Relaxed structures from a DFT study of CHC(O)O adsorbed on Ru(10-11)

They can include metastable forms and reference structures, such as a clean host or a free molecule. Learned potentials proposed many of the starting structures, and made any amorphous part.

A slab (C2HO2Ru56), relaxed in rev-vdW-DF2 with the first 28 atoms held:
61
Lattice="9.7555 0 0 -4.8777 9.4871 0 0 0 22.5" pbc="T T F"
Ru 3.493 0 6
Ru 8.371 1.355 6
Ru 3.493 2.711 6
Ru -1.385 4.066 6
Ru 3.493 5.421 6
Ru -1.385 6.777 6
Ru 3.493 8.132 6
Ru 0.866 0 6.343
Ru 5.743 1.355 6.343
Ru 0.866 2.711 6.343
Ru 5.744 4.066 6.343
Ru 0.866 5.421 6.343
Ru 5.744 6.777 6.343
Ru 0.866 8.132 6.343
Ru 7.241 0 8.058
Ru 2.363 1.355 8.058
Ru 7.241 2.711 8.058
Ru 2.363 4.066 8.058
Ru -2.515 5.421 8.058
Ru 2.363 6.777 8.058
Ru -2.515 8.132 8.058
Ru 4.614 0 8.401
Ru -0.264 1.355 8.401
Ru 4.614 2.711 8.401
Ru -0.264 4.066 8.401
Ru 4.614 5.421 8.401
Ru -0.264 6.777 8.401
Ru 4.614 8.132 8.401
Ru 6.109 1.369 10.138
Ru 1.214 2.718 10.148
Ru 1.235 5.424 10.139
Ru 1.227 8.139 10.138
Ru 1.232 0.008 10.169
Ru 6.095 4.073 10.15
Ru 6.109 6.782 10.168
Ru 8.347 0.005 10.489
Ru 3.469 1.354 10.491
Ru 8.356 2.715 10.492
Ru 3.48 4.072 10.492
Ru -1.408 5.434 10.492
Ru 3.469 6.783 10.489
Ru -1.392 8.137 10.476
Ru 0.144 1.363 12.144
Ru 5.016 2.71 12.143
Ru 0.14 4.083 12.14
Ru 5.028 5.423 12.143
Ru 0.133 6.797 12.149
Ru 4.982 8.137 12.132
Ru 0.135 9.482 12.148
Ru 7.241 1.398 12.422
Ru 2.344 2.714 12.421
Ru 7.225 4.07 12.425
Ru 2.369 5.396 12.421
Ru 2.356 0.06 12.509
Ru -2.523 6.735 12.507
Ru 2.382 8.136 12.461
C 0.342 8.142 13.746
O -2.087 8.142 13.977
H 1.264 8.144 14.399
C -0.83 8.134 14.651
O -0.827 8.123 15.854

A slab (C2HO2Ru56), relaxed in rev-vdW-DF2 with the first 28 atoms held:
61
Lattice="9.7555 0 0 -4.8777 9.4871 0 0 0 22.5" pbc="T T F"
Ru 3.493 0 6
Ru 8.371 1.355 6
Ru 3.493 2.711 6
Ru -1.385 4.066 6
Ru 3.493 5.421 6
Ru -1.385 6.777 6
Ru 3.493 8.132 6
Ru 0.866 0 6.343
Ru 5.743 1.355 6.343
Ru 0.866 2.711 6.343
Ru 5.744 4.066 6.343
Ru 0.866 5.421 6.343
Ru 5.744 6.777 6.343
Ru 0.866 8.132 6.343
Ru 7.241 0 8.058
Ru 2.363 1.355 8.058
Ru 7.241 2.711 8.058
Ru 2.363 4.066 8.058
Ru -2.515 5.421 8.058
Ru 2.363 6.777 8.058
Ru -2.515 8.132 8.058
Ru 4.614 0 8.401
Ru -0.264 1.355 8.401
Ru 4.614 2.711 8.401
Ru -0.264 4.066 8.401
Ru 4.614 5.421 8.401
Ru -0.264 6.777 8.401
Ru 4.614 8.132 8.401
Ru 1.231 2.717 10.142
Ru 6.082 4.083 10.101
Ru 6.104 6.773 10.121
Ru 1.224 0.001 10.152
Ru 6.1 1.372 10.153
Ru 1.221 5.433 10.17
Ru 1.22 8.136 10.158
Ru 8.346 0.005 10.48
Ru 3.47 1.362 10.485
Ru -1.399 2.735 10.497
Ru 3.468 4.074 10.478
Ru -1.404 5.418 10.506
Ru 3.465 6.784 10.482
Ru -1.403 8.131 10.495
Ru 5.013 0.025 12.133
Ru 0.135 1.344 12.133
Ru 5.037 2.733 12.141
Ru 5.058 5.417 12.137
Ru 5.038 8.132 12.139
Ru 0.125 4.067 12.21
Ru 0.146 6.788 12.194
Ru 2.341 0.034 12.422
Ru 7.223 1.34 12.42
Ru 2.36 2.716 12.419
Ru 2.401 5.421 12.434
Ru 2.364 8.148 12.421
Ru 7.225 4.042 12.54
Ru -2.563 6.811 12.519
C -1.014 4.249 13.943
O -1.032 6.692 13.907
H -0.937 3.394 14.632
C -0.877 5.515 14.681
O -0.638 5.638 15.857

A slab (C2HO2Ru56), relaxed in rev-vdW-DF2 with the first 28 atoms held:
61
Lattice="9.7555 0 0 -4.8777 9.4871 0 0 0 22.5" pbc="T T F"
Ru 3.493 0 6
Ru 8.371 1.355 6
Ru 3.493 2.711 6
Ru -1.385 4.066 6
Ru 3.493 5.421 6
Ru -1.385 6.777 6
Ru 3.493 8.132 6
Ru 0.866 0 6.343
Ru 5.743 1.355 6.343
Ru 0.866 2.711 6.343
Ru 5.744 4.066 6.343
Ru 0.866 5.421 6.343
Ru 5.744 6.777 6.343
Ru 0.866 8.132 6.343
Ru 7.241 0 8.058
Ru 2.363 1.355 8.058
Ru 7.241 2.711 8.058
Ru 2.363 4.066 8.058
Ru -2.515 5.421 8.058
Ru 2.363 6.777 8.058
Ru -2.515 8.132 8.058
Ru 4.614 0 8.401
Ru -0.264 1.355 8.401
Ru 4.614 2.711 8.401
Ru -0.264 4.066 8.401
Ru 4.614 5.421 8.401
Ru -0.264 6.777 8.401
Ru 4.614 8.132 8.401
Ru 1.235 0.009 10.145
Ru 6.111 4.065 10.137
Ru 1.227 5.433 10.141
Ru 1.237 8.13 10.146
Ru 6.098 1.357 10.15
Ru 1.212 2.719 10.154
Ru 6.124 6.799 10.162
Ru 8.348 0.011 10.475
Ru 3.463 1.354 10.486
Ru 8.345 2.726 10.494
Ru 3.461 4.07 10.479
Ru -1.402 5.432 10.496
Ru 3.464 6.777 10.46
Ru -1.395 8.147 10.473
Ru 0.127 1.375 12.139
Ru 5.001 2.692 12.134
Ru 0.167 4.086 12.141
Ru 5.017 5.419 12.072
Ru 0.151 6.778 12.138
Ru 5.016 8.175 12.113
Ru 0.164 9.474 12.143
Ru 2.365 0.028 12.424
Ru 7.214 1.368 12.421
Ru 2.342 2.685 12.425
Ru 7.244 4.019 12.424
Ru 2.356 8.17 12.527
Ru 2.354 5.373 12.61
Ru -2.562 6.771 12.556
C 5.749 5.997 13.94
O 4.043 7.753 13.893
C 4.353 6.445 14.09
O 3.361 5.669 14.423
H 6.067 5.242 14.679

A slab (C2HO2Ru56), relaxed in rev-vdW-DF2 with the first 28 atoms held:
61
Lattice="9.7555 0 0 -4.8777 9.4871 0 0 0 22.5" pbc="T T F"
Ru 3.493 0 6
Ru 8.371 1.355 6
Ru 3.493 2.711 6
Ru -1.385 4.066 6
Ru 3.493 5.421 6
Ru -1.385 6.777 6
Ru 3.493 8.132 6
Ru 0.866 0 6.343
Ru 5.743 1.355 6.343
Ru 0.866 2.711 6.343
Ru 5.744 4.066 6.343
Ru 0.866 5.421 6.343
Ru 5.744 6.777 6.343
Ru 0.866 8.132 6.343
Ru 7.241 0 8.058
Ru 2.363 1.355 8.058
Ru 7.241 2.711 8.058
Ru 2.363 4.066 8.058
Ru -2.515 5.421 8.058
Ru 2.363 6.777 8.058
Ru -2.515 8.132 8.058
Ru 4.614 0 8.401
Ru -0.264 1.355 8.401
Ru 4.614 2.711 8.401
Ru -0.264 4.066 8.401
Ru 4.614 5.421 8.401
Ru -0.264 6.777 8.401
Ru 4.614 8.132 8.401
Ru 6.104 1.374 10.14
Ru 6.107 4.064 10.14
Ru 6.088 6.781 10.148
Ru 1.214 8.142 10.15
Ru 1.229 0.006 10.155
Ru 1.219 2.717 10.167
Ru 1.225 5.431 10.155
Ru 8.365 0.022 10.493
Ru 3.462 1.367 10.486
Ru -1.377 2.715 10.482
Ru 3.464 4.066 10.482
Ru -1.39 5.415 10.495
Ru 3.463 6.778 10.485
Ru -1.412 8.142 10.486
Ru 5.031 0.024 12.133
Ru 5.012 2.716 12.122
Ru 5.031 5.409 12.131
Ru 0.128 6.81 12.141
Ru 5.006 8.111 12.136
Ru 0.137 1.317 12.166
Ru 0.138 4.107 12.16
Ru 2.386 5.48 12.425
Ru -2.536 6.781 12.42
Ru 2.342 8.141 12.421
Ru -2.489 9.442 12.43
Ru 7.217 1.306 12.502
Ru 2.409 2.721 12.454
Ru 7.223 4.132 12.504
C 7.923 2.719 13.853
C -0.353 2.685 14.069
O 0.277 1.543 14.223
O 0.339 3.801 14.194
H 7.317 2.721 14.781

A slab (C2HO2Ru56), relaxed in rev-vdW-DF2 with the first 28 atoms held:
61
Lattice="9.7555 0 0 -4.8777 9.4871 0 0 0 22.5" pbc="T T F"
Ru 3.493 0 6
Ru 8.371 1.355 6
Ru 3.493 2.711 6
Ru -1.385 4.066 6
Ru 3.493 5.421 6
Ru -1.385 6.777 6
Ru 3.493 8.132 6
Ru 0.866 0 6.343
Ru 5.743 1.355 6.343
Ru 0.866 2.711 6.343
Ru 5.744 4.066 6.343
Ru 0.866 5.421 6.343
Ru 5.744 6.777 6.343
Ru 0.866 8.132 6.343
Ru 7.241 0 8.058
Ru 2.363 1.355 8.058
Ru 7.241 2.711 8.058
Ru 2.363 4.066 8.058
Ru -2.515 5.421 8.058
Ru 2.363 6.777 8.058
Ru -2.515 8.132 8.058
Ru 4.614 0 8.401
Ru -0.264 1.355 8.401
Ru 4.614 2.711 8.401
Ru -0.264 4.066 8.401
Ru 4.614 5.421 8.401
Ru -0.264 6.777 8.401
Ru 4.614 8.132 8.401
Ru 1.225 0.007 10.144
Ru 6.093 4.07 10.149
Ru 6.111 6.785 10.149
Ru 6.107 1.359 10.157
Ru 1.228 2.719 10.15
Ru 1.217 5.431 10.151
Ru 1.229 8.142 10.156
Ru 8.344 0.006 10.489
Ru 3.466 1.363 10.481
Ru 8.364 2.7 10.495
Ru 3.472 4.074 10.487
Ru -1.405 5.425 10.484
Ru 3.488 6.799 10.495
Ru -1.412 8.135 10.481
Ru 4.98 0.006 12.124
Ru 5.024 2.708 12.139
Ru 0.135 4.07 12.139
Ru 5.013 5.434 12.137
Ru 0.151 6.788 12.138
Ru 0.142 1.377 12.157
Ru 5.02 8.123 12.157
Ru 2.374 2.755 12.427
Ru 7.217 4.071 12.423
Ru 2.342 5.427 12.427
Ru -2.498 6.749 12.426
Ru 2.39 0.007 12.456
Ru 7.225 1.416 12.513
Ru 2.347 8.089 12.511
O 0.309 0.004 13.757
C 7.649 0.006 13.988
H 6.842 0.014 14.742
C 4.08 9.481 14.663
O 4.3 9.463 15.846
